Relaxed structures from a DFT study of the reaction C2H2(g) → C2H2* (addition to dangling bonds; one C atom bonds to each site) at two neighbouring top atoms (bare C and bare C) on otherwise H-covered diamond(111)

They can include metastable forms and reference structures, such as a clean host or a free molecule. Learned potentials proposed many of the starting structures, and made any amorphous part.

A slab (C96H30), relaxed in r2SCAN+rVV10 with the first 48 atoms held:
126
Lattice="10.0618 0 0 -5.0309 8.7138 0 0 0 20" pbc="T T F"
H 1.258 0.726 6
H 3.773 0.726 6
H 6.289 0.726 6
H 8.804 0.726 6
H 0 2.905 6
H 2.515 2.905 6
H 5.031 2.905 6
H 7.546 2.905 6
H -1.258 5.083 6
H 1.258 5.083 6
H 3.773 5.083 6
H 6.289 5.083 6
H -2.515 7.261 6
H 0 7.261 6
H 2.515 7.261 6
H 5.031 7.261 6
C 1.258 0.726 7.08
C 3.773 0.726 7.08
C 6.289 0.726 7.08
C 8.804 0.726 7.08
C 0 2.905 7.08
C 2.515 2.905 7.08
C 5.031 2.905 7.08
C 7.546 2.905 7.08
C -1.258 5.083 7.08
C 1.258 5.083 7.08
C 3.773 5.083 7.08
C 6.289 5.083 7.08
C -2.515 7.261 7.08
C 0 7.261 7.08
C 2.515 7.261 7.08
C 5.031 7.261 7.08
C 0 0 7.593
C 2.515 0 7.593
C 5.031 0 7.593
C 7.546 0 7.593
C -1.258 2.179 7.593
C 1.258 2.179 7.593
C 3.773 2.179 7.593
C 6.289 2.179 7.593
C -2.515 4.357 7.593
C 0 4.357 7.593
C 2.515 4.357 7.593
C 5.031 4.357 7.593
C -3.773 6.535 7.593
C -1.258 6.535 7.593
C 1.258 6.535 7.593
C 3.773 6.535 7.593
C 5.03 0 9.137
C 7.547 -0.001 9.134
C 1.251 2.183 9.145
C 3.773 2.182 9.147
C 6.288 2.178 9.136
C 8.802 2.178 9.132
C -2.513 4.355 9.134
C -0.001 4.359 9.131
C 2.518 4.357 9.132
C 5.036 4.357 9.13
C -3.771 6.531 9.13
C -1.257 6.537 9.136
C 1.259 6.535 9.134
C 3.775 6.534 9.133
C -5.03 8.712 9.132
C -2.519 8.712 9.147
C -0.007 1.452 9.638
C 2.5 1.461 9.628
C 7.547 1.451 9.647
C -1.255 3.629 9.647
C 1.254 3.637 9.638
C 3.782 3.635 9.635
C 6.292 3.63 9.647
C -2.513 5.807 9.647
C 0.002 5.81 9.647
C 2.518 5.809 9.647
C 5.034 5.808 9.645
C -3.772 7.978 9.635
C 1.259 7.987 9.648
C 3.775 7.986 9.647
C 5.03 1.45 9.655
C -1.256 7.99 9.655
C 0.018 1.441 11.203
C 7.554 1.449 11.194
C 5.034 1.45 11.205
C -1.247 3.625 11.195
C 1.276 3.621 11.203
C 3.775 3.621 11.2
C 6.294 3.628 11.194
C -2.511 5.806 11.194
C 0.006 5.804 11.194
C 2.521 5.806 11.194
C 5.035 5.807 11.192
C -3.764 7.991 11.2
C -1.255 7.986 11.205
C 1.263 7.985 11.195
C 3.779 7.985 11.194
C 2.502 1.46 11.357
C 1.266 0.711 11.578
C 2.533 2.905 11.576
C 3.791 0.716 11.728
C 6.297 0.723 11.684
C 8.812 0.72 11.684
C 0.014 2.897 11.69
C 5.038 2.902 11.686
C 7.554 2.902 11.68
C -1.251 5.078 11.68
C 1.267 5.08 11.684
C 3.777 5.081 11.682
C 6.293 5.08 11.68
C -2.51 7.257 11.686
C 0.007 7.256 11.684
C 2.521 7.258 11.681
C 5.035 7.259 11.682
H 3.846 0.684 12.825
H 6.301 0.723 12.787
H 8.812 0.719 12.786
H 0.008 2.9 12.79
H 5.033 2.908 12.788
H 7.553 2.901 12.784
H -1.252 5.079 12.784
H 1.268 5.08 12.785
H 3.775 5.079 12.784
H 6.291 5.082 12.783
H -2.518 7.258 12.788
H 0.009 7.253 12.787
H 2.522 7.258 12.784
H 5.036 7.261 12.784

A slab (C96H30), relaxed in r2SCAN+rVV10 with the first 48 atoms held:
126
Lattice="10.0618 0 0 -5.0309 8.7138 0 0 0 20" pbc="T T F"
H 1.258 0.726 6
H 3.773 0.726 6
H 6.289 0.726 6
H 8.804 0.726 6
H 0 2.905 6
H 2.515 2.905 6
H 5.031 2.905 6
H 7.546 2.905 6
H -1.258 5.083 6
H 1.258 5.083 6
H 3.773 5.083 6
H 6.289 5.083 6
H -2.515 7.261 6
H 0 7.261 6
H 2.515 7.261 6
H 5.031 7.261 6
C 1.258 0.726 7.08
C 3.773 0.726 7.08
C 6.289 0.726 7.08
C 8.804 0.726 7.08
C 0 2.905 7.08
C 2.515 2.905 7.08
C 5.031 2.905 7.08
C 7.546 2.905 7.08
C -1.258 5.083 7.08
C 1.258 5.083 7.08
C 3.773 5.083 7.08
C 6.289 5.083 7.08
C -2.515 7.261 7.08
C 0 7.261 7.08
C 2.515 7.261 7.08
C 5.031 7.261 7.08
C 0 0 7.593
C 2.515 0 7.593
C 5.031 0 7.593
C 7.546 0 7.593
C -1.258 2.179 7.593
C 1.258 2.179 7.593
C 3.773 2.179 7.593
C 6.289 2.179 7.593
C -2.515 4.357 7.593
C 0 4.357 7.593
C 2.515 4.357 7.593
C 5.031 4.357 7.593
C -3.773 6.535 7.593
C -1.258 6.535 7.593
C 1.258 6.535 7.593
C 3.773 6.535 7.593
C 0 0 9.135
C 5.031 0 9.135
C 7.546 0 9.134
C 1.257 2.179 9.136
C 3.775 2.179 9.135
C 6.289 2.178 9.135
C 8.803 2.179 9.134
C -2.515 4.357 9.135
C -0.001 4.358 9.134
C 2.516 4.357 9.135
C 5.033 4.358 9.134
C -3.773 6.534 9.134
C -1.258 6.536 9.135
C 1.258 6.535 9.134
C 3.773 6.535 9.134
C -2.515 8.712 9.135
C -0.003 1.454 9.642
C 2.517 1.451 9.636
C 5.031 1.452 9.649
C 7.546 1.452 9.647
C -1.257 3.631 9.648
C 1.255 3.633 9.642
C 3.776 3.633 9.641
C 6.289 3.631 9.648
C -2.515 5.809 9.648
C 0 5.809 9.647
C 2.516 5.81 9.648
C 5.031 5.809 9.648
C -3.773 7.984 9.641
C -1.257 7.988 9.649
C 1.258 7.988 9.647
C 3.773 7.987 9.648
C 0.003 1.45 11.208
C 2.512 1.454 11.23
C 5.03 1.452 11.197
C 7.548 1.452 11.195
C -1.255 3.629 11.196
C 1.261 3.629 11.208
C 3.771 3.629 11.206
C 6.288 3.63 11.195
C -2.515 5.81 11.195
C 0.001 5.808 11.195
C 2.516 5.809 11.195
C 5.031 5.809 11.195
C -3.773 7.991 11.206
C -1.258 7.988 11.197
C 1.258 7.988 11.194
C 3.773 7.987 11.196
C 1.255 0.725 11.588
C 2.516 2.908 11.587
C 3.778 0.724 11.696
C 6.29 0.726 11.682
C 8.803 0.723 11.687
C 0.002 2.903 11.693
C 5.032 2.902 11.687
C 7.547 2.904 11.682
C -1.257 5.083 11.682
C 1.26 5.086 11.687
C 3.772 5.085 11.686
C 6.289 5.083 11.682
C -2.513 7.262 11.687
C 0.001 7.261 11.682
C 2.515 7.262 11.682
C 5.028 7.262 11.687
H 3.789 0.717 12.797
H 6.29 0.725 12.786
H 8.799 0.72 12.789
H -0.002 2.906 12.794
H 5.035 2.901 12.79
H 7.547 2.904 12.786
H -1.257 5.083 12.786
H 1.26 5.09 12.789
H 3.771 5.089 12.789
H 6.288 5.083 12.786
H -2.51 7.26 12.79
H 0.002 7.261 12.786
H 2.515 7.262 12.785
H 5.025 7.26 12.789

A slab (C96H30), relaxed in r2SCAN+rVV10 with the first 48 atoms held:
126
Lattice="10.0618 0 0 -5.0309 8.7138 0 0 0 22.5" pbc="T T F"
H 1.258 0.726 6
H 3.773 0.726 6
H 6.289 0.726 6
H 8.804 0.726 6
H 0 2.905 6
H 2.515 2.905 6
H 5.031 2.905 6
H 7.546 2.905 6
H -1.258 5.083 6
H 1.258 5.083 6
H 3.773 5.083 6
H 6.289 5.083 6
H -2.515 7.261 6
H 0 7.261 6
H 2.515 7.261 6
H 5.031 7.261 6
C 1.258 0.726 7.08
C 3.773 0.726 7.08
C 6.289 0.726 7.08
C 8.804 0.726 7.08
C 0 2.905 7.08
C 2.515 2.905 7.08
C 5.031 2.905 7.08
C 7.546 2.905 7.08
C -1.258 5.083 7.08
C 1.258 5.083 7.08
C 3.773 5.083 7.08
C 6.289 5.083 7.08
C -2.515 7.261 7.08
C 0 7.261 7.08
C 2.515 7.261 7.08
C 5.031 7.261 7.08
C 0 0 7.593
C 2.515 0 7.593
C 5.031 0 7.593
C 7.546 0 7.593
C -1.258 2.179 7.593
C 1.258 2.179 7.593
C 3.773 2.179 7.593
C 6.289 2.179 7.593
C -2.515 4.357 7.593
C 0 4.357 7.593
C 2.515 4.357 7.593
C 5.031 4.357 7.593
C -3.773 6.535 7.593
C -1.258 6.535 7.593
C 1.258 6.535 7.593
C 3.773 6.535 7.593
C 5.03 0 9.137
C 7.547 -0.001 9.134
C 1.251 2.183 9.145
C 3.773 2.182 9.147
C 6.288 2.178 9.136
C 8.802 2.178 9.132
C -2.513 4.355 9.134
C -0.001 4.359 9.131
C 2.518 4.357 9.132
C 5.036 4.357 9.13
C -3.771 6.531 9.13
C -1.257 6.537 9.136
C 1.259 6.535 9.134
C 3.775 6.534 9.133
C -5.03 8.712 9.132
C -2.519 8.712 9.147
C -0.007 1.452 9.638
C 2.5 1.461 9.628
C 7.547 1.451 9.647
C -1.255 3.629 9.647
C 1.254 3.637 9.638
C 3.782 3.635 9.635
C 6.292 3.63 9.647
C -2.513 5.807 9.647
C 0.002 5.81 9.647
C 2.518 5.809 9.647
C 5.034 5.808 9.645
C -3.772 7.978 9.635
C 1.259 7.987 9.648
C 3.775 7.986 9.647
C 5.03 1.45 9.655
C -1.256 7.99 9.655
C 0.018 1.441 11.203
C 7.554 1.449 11.194
C 5.034 1.45 11.205
C -1.247 3.625 11.195
C 1.276 3.621 11.203
C 3.775 3.621 11.2
C 6.294 3.628 11.194
C -2.511 5.806 11.193
C 0.006 5.804 11.194
C 2.521 5.806 11.194
C 5.035 5.807 11.192
C -3.764 7.991 11.2
C -1.255 7.986 11.205
C 1.263 7.985 11.195
C 3.779 7.985 11.194
C 2.502 1.46 11.357
C 1.266 0.711 11.578
C 2.533 2.905 11.576
C 3.791 0.716 11.728
C 6.297 0.723 11.684
C 8.812 0.72 11.684
C 0.014 2.897 11.69
C 5.038 2.902 11.686
C 7.554 2.902 11.68
C -1.251 5.078 11.68
C 1.267 5.08 11.684
C 3.777 5.081 11.682
C 6.293 5.08 11.68
C -2.51 7.257 11.686
C 0.007 7.256 11.684
C 2.521 7.258 11.681
C 5.035 7.26 11.682
H 3.846 0.684 12.825
H 6.301 0.723 12.787
H 8.812 0.719 12.786
H 0.008 2.9 12.789
H 5.033 2.908 12.788
H 7.553 2.901 12.784
H -1.252 5.079 12.784
H 1.268 5.08 12.785
H 3.775 5.079 12.784
H 6.291 5.082 12.783
H -2.518 7.258 12.788
H 0.009 7.253 12.787
H 2.522 7.258 12.784
H 5.036 7.261 12.784

A slab (C96H30), relaxed in r2SCAN+rVV10 with the first 48 atoms held:
126
Lattice="10.0618 0 0 -5.0309 8.7138 0 0 0 22.5" pbc="T T F"
H 1.258 0.726 6
H 3.773 0.726 6
H 6.289 0.726 6
H 8.804 0.726 6
H 0 2.905 6
H 2.515 2.905 6
H 5.031 2.905 6
H 7.546 2.905 6
H -1.258 5.083 6
H 1.258 5.083 6
H 3.773 5.083 6
H 6.289 5.083 6
H -2.515 7.261 6
H 0 7.261 6
H 2.515 7.261 6
H 5.031 7.261 6
C 1.258 0.726 7.08
C 3.773 0.726 7.08
C 6.289 0.726 7.08
C 8.804 0.726 7.08
C 0 2.905 7.08
C 2.515 2.905 7.08
C 5.031 2.905 7.08
C 7.546 2.905 7.08
C -1.258 5.083 7.08
C 1.258 5.083 7.08
C 3.773 5.083 7.08
C 6.289 5.083 7.08
C -2.515 7.261 7.08
C 0 7.261 7.08
C 2.515 7.261 7.08
C 5.031 7.261 7.08
C 0 0 7.593
C 2.515 0 7.593
C 5.031 0 7.593
C 7.546 0 7.593
C -1.258 2.179 7.593
C 1.258 2.179 7.593
C 3.773 2.179 7.593
C 6.289 2.179 7.593
C -2.515 4.357 7.593
C 0 4.357 7.593
C 2.515 4.357 7.593
C 5.031 4.357 7.593
C -3.773 6.535 7.593
C -1.258 6.535 7.593
C 1.258 6.535 7.593
C 3.773 6.535 7.593
C 0 0 9.135
C 5.031 0 9.135
C 7.546 0 9.134
C 1.257 2.179 9.136
C 3.775 2.179 9.135
C 6.289 2.178 9.135
C 8.803 2.179 9.134
C -2.515 4.357 9.135
C -0.001 4.358 9.134
C 2.516 4.357 9.135
C 5.033 4.358 9.134
C -3.773 6.534 9.134
C -1.258 6.536 9.135
C 1.258 6.535 9.134
C 3.773 6.535 9.134
C -2.515 8.712 9.135
C -0.003 1.454 9.642
C 2.517 1.451 9.636
C 5.031 1.452 9.649
C 7.546 1.452 9.647
C -1.257 3.631 9.648
C 1.255 3.633 9.642
C 3.776 3.633 9.641
C 6.289 3.631 9.648
C -2.515 5.809 9.648
C 0 5.809 9.647
C 2.516 5.81 9.648
C 5.031 5.809 9.648
C -3.773 7.984 9.641
C -1.257 7.988 9.649
C 1.258 7.988 9.647
C 3.773 7.987 9.648
C 0.003 1.45 11.208
C 2.512 1.454 11.23
C 5.03 1.452 11.197
C 7.548 1.452 11.195
C -1.255 3.629 11.196
C 1.261 3.63 11.209
C 3.771 3.629 11.207
C 6.288 3.63 11.195
C -2.515 5.81 11.195
C 0.001 5.808 11.195
C 2.516 5.81 11.196
C 5.031 5.809 11.195
C -3.773 7.991 11.207
C -1.258 7.988 11.197
C 1.258 7.988 11.194
C 3.773 7.987 11.196
C 1.255 0.725 11.588
C 2.516 2.908 11.588
C 3.778 0.723 11.695
C 6.289 0.726 11.682
C 8.803 0.723 11.687
C 0.002 2.904 11.693
C 5.032 2.902 11.687
C 7.547 2.904 11.682
C -1.257 5.083 11.682
C 1.26 5.086 11.687
C 3.772 5.085 11.687
C 6.289 5.083 11.682
C -2.513 7.262 11.687
C 0.001 7.261 11.682
C 2.515 7.262 11.682
C 5.028 7.262 11.687
H 3.789 0.717 12.797
H 6.29 0.725 12.786
H 8.799 0.72 12.79
H -0.002 2.906 12.794
H 5.035 2.9 12.79
H 7.547 2.904 12.786
H -1.257 5.083 12.786
H 1.26 5.091 12.79
H 3.771 5.089 12.789
H 6.288 5.083 12.786
H -2.51 7.26 12.79
H 0.002 7.261 12.786
H 2.515 7.262 12.785
H 5.025 7.26 12.789
